Relaxed structures from a DFT study of atomic Cl adsorbed on Ru/Si-terminated CsCl-type RuSi(110)

They can include metastable forms and reference structures, such as a clean host or a free molecule. Learned potentials proposed many of the starting structures, and made any amorphous part.

A slab (ClRu32Si32), relaxed in rev-vdW-DF2 with the first 32 atoms held:
65
Lattice="10.1525 0 0 -3.3842 9.5719 0 0 0 22.5" pbc="T T F"
Ru 0.846 1.196 6
Si 3.384 1.196 6
Ru 5.922 1.196 6
Si 8.46 1.196 6
Si 0 3.59 6
Ru 2.538 3.59 6
Si 5.076 3.59 6
Ru 7.614 3.59 6
Ru -0.846 5.982 6
Si 1.692 5.982 6
Ru 4.23 5.982 6
Si 6.768 5.982 6
Si -1.692 8.375 6
Ru 0.846 8.375 6
Si 3.384 8.375 6
Ru 5.922 8.375 6
Si 0 0 8.072
Ru 2.538 0 8.072
Si 5.076 0 8.072
Ru 7.614 0 8.072
Ru -0.846 2.393 8.072
Si 1.692 2.393 8.072
Ru 4.23 2.393 8.072
Si 6.768 2.393 8.072
Si -1.692 4.786 8.072
Ru 0.846 4.786 8.072
Si 3.384 4.786 8.072
Ru 5.922 4.786 8.072
Ru -2.538 7.179 8.072
Si 0 7.179 8.072
Ru 2.538 7.179 8.072
Si 5.076 7.179 8.072
Ru 0.842 1.202 10.089
Ru 5.926 1.19 10.089
Ru 2.523 3.596 10.103
Ru 7.622 3.587 10.089
Ru -0.834 5.97 10.103
Ru 4.219 5.995 10.103
Ru 0.862 8.368 10.103
Ru 5.915 8.377 10.089
Si 3.384 1.196 10.177
Si 8.46 1.197 10.176
Si -0.005 3.582 10.202
Si 5.089 3.58 10.182
Si 1.692 5.983 10.188
Si 6.768 5.982 10.177
Si -1.705 8.384 10.182
Si 3.39 8.383 10.202
Ru 2.533 0.026 12.124
Ru 7.622 0.01 12.131
Ru 4.235 2.367 12.125
Ru 9.3 2.383 12.131
Ru 5.949 4.79 12.125
Ru 7.588 7.175 12.124
Si 3.459 4.733 12.18
Ru 0.878 4.832 12.182
Ru 2.506 7.133 12.183
Si -0.074 7.231 12.181
Si 1.689 2.414 12.28
Si 6.758 2.4 12.268
Si -1.672 4.79 12.281
Si 5.056 7.174 12.28
Si -3.374 9.565 12.268
Si 1.695 9.551 12.282
Cl 1.712 5.968 14.339

A slab (ClRu32Si32), relaxed in rev-vdW-DF2 with the first 32 atoms held:
65
Lattice="10.1525 0 0 -3.3842 9.5719 0 0 0 22.5" pbc="T T F"
Ru 0.846 1.196 6
Si 3.384 1.196 6
Ru 5.922 1.196 6
Si 8.46 1.196 6
Si 0 3.59 6
Ru 2.538 3.59 6
Si 5.076 3.59 6
Ru 7.614 3.59 6
Ru -0.846 5.982 6
Si 1.692 5.982 6
Ru 4.23 5.982 6
Si 6.768 5.982 6
Si -1.692 8.375 6
Ru 0.846 8.375 6
Si 3.384 8.375 6
Ru 5.922 8.375 6
Si 0 0 8.072
Ru 2.538 0 8.072
Si 5.076 0 8.072
Ru 7.614 0 8.072
Ru -0.846 2.393 8.072
Si 1.692 2.393 8.072
Ru 4.23 2.393 8.072
Si 6.768 2.393 8.072
Si -1.692 4.786 8.072
Ru 0.846 4.786 8.072
Si 3.384 4.786 8.072
Ru 5.922 4.786 8.072
Ru -2.538 7.179 8.072
Si 0 7.179 8.072
Ru 2.538 7.179 8.072
Si 5.076 7.179 8.072
Ru 0.844 1.195 10.093
Ru 5.954 1.174 10.108
Ru 2.54 3.588 10.085
Ru 7.613 3.587 10.093
Ru -0.847 5.983 10.085
Ru 4.231 5.985 10.093
Ru 0.848 8.377 10.093
Ru 5.89 8.398 10.108
Si 3.384 1.197 10.181
Si 8.469 1.209 10.206
Si 0.001 3.591 10.179
Si 5.076 3.59 10.181
Si 1.691 5.98 10.179
Si 6.769 5.983 10.181
Si -1.692 8.375 10.181
Si 3.375 8.363 10.206
Ru 2.538 0 12.133
Ru -0.83 2.417 12.133
Ru 4.237 2.388 12.117
Ru 0.846 4.786 12.121
Ru 5.922 4.786 12.133
Ru 2.521 7.155 12.133
Ru 7.608 7.183 12.117
Si 0.024 0.006 12.232
Ru 7.614 0 12.209
Si 6.767 2.417 12.232
Si 5.078 7.155 12.232
Si 1.669 9.566 12.232
Si 1.709 2.404 12.282
Si -1.687 4.806 12.282
Si 3.38 4.766 12.282
Si -0.017 7.168 12.282
Cl 4.22 9.568 14.583
